Relaxed structures from a DFT study of CHCO adsorbed on Ir(111)

They can include metastable forms and reference structures, such as a clean host or a free molecule. Learned potentials proposed many of the starting structures, and made any amorphous part.

A slab (C2HIr96O), relaxed in rev-vdW-DF2 with the first 64 atoms held:
100
Lattice="10.9144 0 0 -5.4572 9.4522 0 0 0 27.5" pbc="T T F"
Ir 1.364 0.788 6
Ir 4.093 0.788 6
Ir 6.822 0.788 6
Ir 9.55 0.788 6
Ir 0 3.151 6
Ir 2.729 3.151 6
Ir 5.457 3.151 6
Ir 8.186 3.151 6
Ir -1.364 5.514 6
Ir 1.364 5.514 6
Ir 4.093 5.514 6
Ir 6.822 5.514 6
Ir -2.729 7.877 6
Ir 0 7.877 6
Ir 2.729 7.877 6
Ir 5.457 7.877 6
Ir 0 0 8.228
Ir 2.729 0 8.228
Ir 5.457 0 8.228
Ir 8.186 0 8.228
Ir -1.364 2.363 8.228
Ir 1.364 2.363 8.228
Ir 4.093 2.363 8.228
Ir 6.822 2.363 8.228
Ir -2.729 4.726 8.228
Ir 0 4.726 8.228
Ir 2.729 4.726 8.228
Ir 5.457 4.726 8.228
Ir -4.093 7.089 8.228
Ir -1.364 7.089 8.228
Ir 1.364 7.089 8.228
Ir 4.093 7.089 8.228
Ir 0 1.575 10.456
Ir 2.729 1.575 10.456
Ir 5.457 1.575 10.456
Ir 8.186 1.575 10.456
Ir -1.364 3.938 10.456
Ir 1.364 3.938 10.456
Ir 4.093 3.938 10.456
Ir 6.822 3.938 10.456
Ir -2.729 6.301 10.456
Ir 0 6.301 10.456
Ir 2.729 6.301 10.456
Ir 5.457 6.301 10.456
Ir -4.093 8.665 10.456
Ir -1.364 8.665 10.456
Ir 1.364 8.665 10.456
Ir 4.093 8.665 10.456
Ir 1.364 0.788 12.684
Ir 4.093 0.788 12.684
Ir 6.822 0.788 12.684
Ir 9.55 0.788 12.684
Ir 0 3.151 12.684
Ir 2.729 3.151 12.684
Ir 5.457 3.151 12.684
Ir 8.186 3.151 12.684
Ir -1.364 5.514 12.684
Ir 1.364 5.514 12.684
Ir 4.093 5.514 12.684
Ir 6.822 5.514 12.684
Ir -2.729 7.877 12.684
Ir 0 7.877 12.684
Ir 2.729 7.877 12.684
Ir 5.457 7.877 12.684
Ir 8.189 0.001 14.894
Ir -1.361 2.373 14.91
Ir 1.366 2.359 14.897
Ir 4.103 2.36 14.896
Ir 6.834 2.373 14.916
Ir -2.726 4.73 14.912
Ir -0.007 4.72 14.898
Ir 2.731 4.716 14.911
Ir 5.469 4.726 14.899
Ir -1.36 7.074 14.901
Ir 1.362 7.077 14.899
Ir 4.1 7.079 14.902
Ir 6.823 7.078 14.896
Ir -5.453 9.447 14.905
Ir -2.724 9.443 14.896
Ir 0.003 9.446 14.901
Ir 8.202 1.51 17.067
Ir 0.024 1.551 17.086
Ir 2.743 1.567 17.078
Ir 5.459 1.553 17.085
Ir 1.365 3.925 17.082
Ir 4.119 3.918 17.079
Ir 0.03 6.295 17.076
Ir 2.74 6.286 17.082
Ir 5.452 6.297 17.078
Ir 1.376 8.642 17.079
Ir 4.105 8.643 17.08
Ir -4.079 8.664 17.078
Ir -1.348 8.663 17.081
Ir -1.339 3.898 17.181
Ir 6.826 3.904 17.18
Ir -2.722 6.346 17.167
C 8.202 4.068 18.739
C -2.698 5.495 19.07
H 8.198 3.342 19.566
O -2.678 6.104 20.105

A slab (C2HIr96O), relaxed in rev-vdW-DF2 with the first 64 atoms held:
100
Lattice="10.9144 0 0 -5.4572 9.4522 0 0 0 27.5" pbc="T T F"
Ir 1.364 0.788 6
Ir 4.093 0.788 6
Ir 6.822 0.788 6
Ir 9.55 0.788 6
Ir 0 3.151 6
Ir 2.729 3.151 6
Ir 5.457 3.151 6
Ir 8.186 3.151 6
Ir -1.364 5.514 6
Ir 1.364 5.514 6
Ir 4.093 5.514 6
Ir 6.822 5.514 6
Ir -2.729 7.877 6
Ir 0 7.877 6
Ir 2.729 7.877 6
Ir 5.457 7.877 6
Ir 0 0 8.228
Ir 2.729 0 8.228
Ir 5.457 0 8.228
Ir 8.186 0 8.228
Ir -1.364 2.363 8.228
Ir 1.364 2.363 8.228
Ir 4.093 2.363 8.228
Ir 6.822 2.363 8.228
Ir -2.729 4.726 8.228
Ir 0 4.726 8.228
Ir 2.729 4.726 8.228
Ir 5.457 4.726 8.228
Ir -4.093 7.089 8.228
Ir -1.364 7.089 8.228
Ir 1.364 7.089 8.228
Ir 4.093 7.089 8.228
Ir 0 1.575 10.456
Ir 2.729 1.575 10.456
Ir 5.457 1.575 10.456
Ir 8.186 1.575 10.456
Ir -1.364 3.938 10.456
Ir 1.364 3.938 10.456
Ir 4.093 3.938 10.456
Ir 6.822 3.938 10.456
Ir -2.729 6.301 10.456
Ir 0 6.301 10.456
Ir 2.729 6.301 10.456
Ir 5.457 6.301 10.456
Ir -4.093 8.665 10.456
Ir -1.364 8.665 10.456
Ir 1.364 8.665 10.456
Ir 4.093 8.665 10.456
Ir 1.364 0.788 12.684
Ir 4.093 0.788 12.684
Ir 6.822 0.788 12.684
Ir 9.55 0.788 12.684
Ir 0 3.151 12.684
Ir 2.729 3.151 12.684
Ir 5.457 3.151 12.684
Ir 8.186 3.151 12.684
Ir -1.364 5.514 12.684
Ir 1.364 5.514 12.684
Ir 4.093 5.514 12.684
Ir 6.822 5.514 12.684
Ir -2.729 7.877 12.684
Ir 0 7.877 12.684
Ir 2.729 7.877 12.684
Ir 5.457 7.877 12.684
Ir 8.188 0 14.899
Ir 4.097 2.348 14.892
Ir -1.361 2.367 14.899
Ir 1.368 2.362 14.897
Ir 6.826 2.37 14.876
Ir -2.723 4.731 14.894
Ir 0.01 4.734 14.905
Ir 2.752 4.705 14.935
Ir 5.445 4.707 14.927
Ir -4.085 7.084 14.902
Ir -1.358 7.107 14.907
Ir 1.366 7.086 14.905
Ir 4.094 7.081 14.895
Ir -2.713 9.447 14.904
Ir -0.003 9.446 14.896
Ir -5.452 9.45 14.895
Ir 2.659 1.528 17.122
Ir 5.558 1.548 17.101
Ir -0.007 1.57 17.073
Ir 8.205 1.58 17.08
Ir -1.349 3.939 17.079
Ir 1.359 3.933 17.075
Ir 6.865 3.949 17.073
Ir -2.714 6.301 17.081
Ir -0.003 6.317 17.088
Ir 2.735 6.298 17.087
Ir 5.467 6.295 17.079
Ir -4.133 8.623 17.079
Ir 1.397 8.643 17.088
Ir 4.097 8.655 17.076
Ir 4.116 3.95 17.181
Ir -1.354 8.679 17.261
C 4.288 1.825 18.652
C 3.601 0.567 18.788
O 4.201 2.986 19.201
H 3.059 0.253 19.688

A slab (C2HIr96O), relaxed in rev-vdW-DF2 with the first 64 atoms held:
100
Lattice="10.9144 0 0 -5.4572 9.4522 0 0 0 27.5" pbc="T T F"
Ir 1.364 0.788 6
Ir 4.093 0.788 6
Ir 6.822 0.788 6
Ir 9.55 0.788 6
Ir 0 3.151 6
Ir 2.729 3.151 6
Ir 5.457 3.151 6
Ir 8.186 3.151 6
Ir -1.364 5.514 6
Ir 1.364 5.514 6
Ir 4.093 5.514 6
Ir 6.822 5.514 6
Ir -2.729 7.877 6
Ir 0 7.877 6
Ir 2.729 7.877 6
Ir 5.457 7.877 6
Ir 0 0 8.228
Ir 2.729 0 8.228
Ir 5.457 0 8.228
Ir 8.186 0 8.228
Ir -1.364 2.363 8.228
Ir 1.364 2.363 8.228
Ir 4.093 2.363 8.228
Ir 6.822 2.363 8.228
Ir -2.729 4.726 8.228
Ir 0 4.726 8.228
Ir 2.729 4.726 8.228
Ir 5.457 4.726 8.228
Ir -4.093 7.089 8.228
Ir -1.364 7.089 8.228
Ir 1.364 7.089 8.228
Ir 4.093 7.089 8.228
Ir 0 1.575 10.456
Ir 2.729 1.575 10.456
Ir 5.457 1.575 10.456
Ir 8.186 1.575 10.456
Ir -1.364 3.938 10.456
Ir 1.364 3.938 10.456
Ir 4.093 3.938 10.456
Ir 6.822 3.938 10.456
Ir -2.729 6.301 10.456
Ir 0 6.301 10.456
Ir 2.729 6.301 10.456
Ir 5.457 6.301 10.456
Ir -4.093 8.665 10.456
Ir -1.364 8.665 10.456
Ir 1.364 8.665 10.456
Ir 4.093 8.665 10.456
Ir 1.364 0.788 12.684
Ir 4.093 0.788 12.684
Ir 6.822 0.788 12.684
Ir 9.55 0.788 12.684
Ir 0 3.151 12.684
Ir 2.729 3.151 12.684
Ir 5.457 3.151 12.684
Ir 8.186 3.151 12.684
Ir -1.364 5.514 12.684
Ir 1.364 5.514 12.684
Ir 4.093 5.514 12.684
Ir 6.822 5.514 12.684
Ir -2.729 7.877 12.684
Ir 0 7.877 12.684
Ir 2.729 7.877 12.684
Ir 5.457 7.877 12.684
Ir -0.002 0.003 14.903
Ir 5.467 -0.001 14.901
Ir 8.189 0.004 14.895
Ir -1.366 2.37 14.918
Ir 1.362 2.364 14.901
Ir 4.101 2.365 14.899
Ir 6.837 2.368 14.911
Ir -2.72 4.711 14.922
Ir 0.01 4.727 14.877
Ir 2.732 4.727 14.902
Ir 5.459 4.723 14.897
Ir -4.088 7.078 14.903
Ir -1.361 7.08 14.9
Ir 1.371 7.086 14.901
Ir 4.099 7.091 14.909
Ir -2.727 9.449 14.895
Ir 5.422 1.547 17.073
Ir 0.035 1.554 17.089
Ir 2.734 1.567 17.078
Ir 1.383 3.937 17.076
Ir 4.097 3.932 17.078
Ir -2.721 6.324 17.085
Ir 0.016 6.298 17.078
Ir 2.741 6.298 17.082
Ir 5.479 6.281 17.078
Ir -4.086 8.655 17.08
Ir -1.354 8.651 17.08
Ir 1.375 8.654 17.079
Ir 4.094 8.671 17.078
Ir 8.181 1.562 17.182
Ir 6.817 3.92 17.188
Ir -1.31 3.953 17.166
C 7.671 2.835 18.756
C -2.012 3.555 19.084
H 7.039 2.471 19.579
O -1.484 3.871 20.114
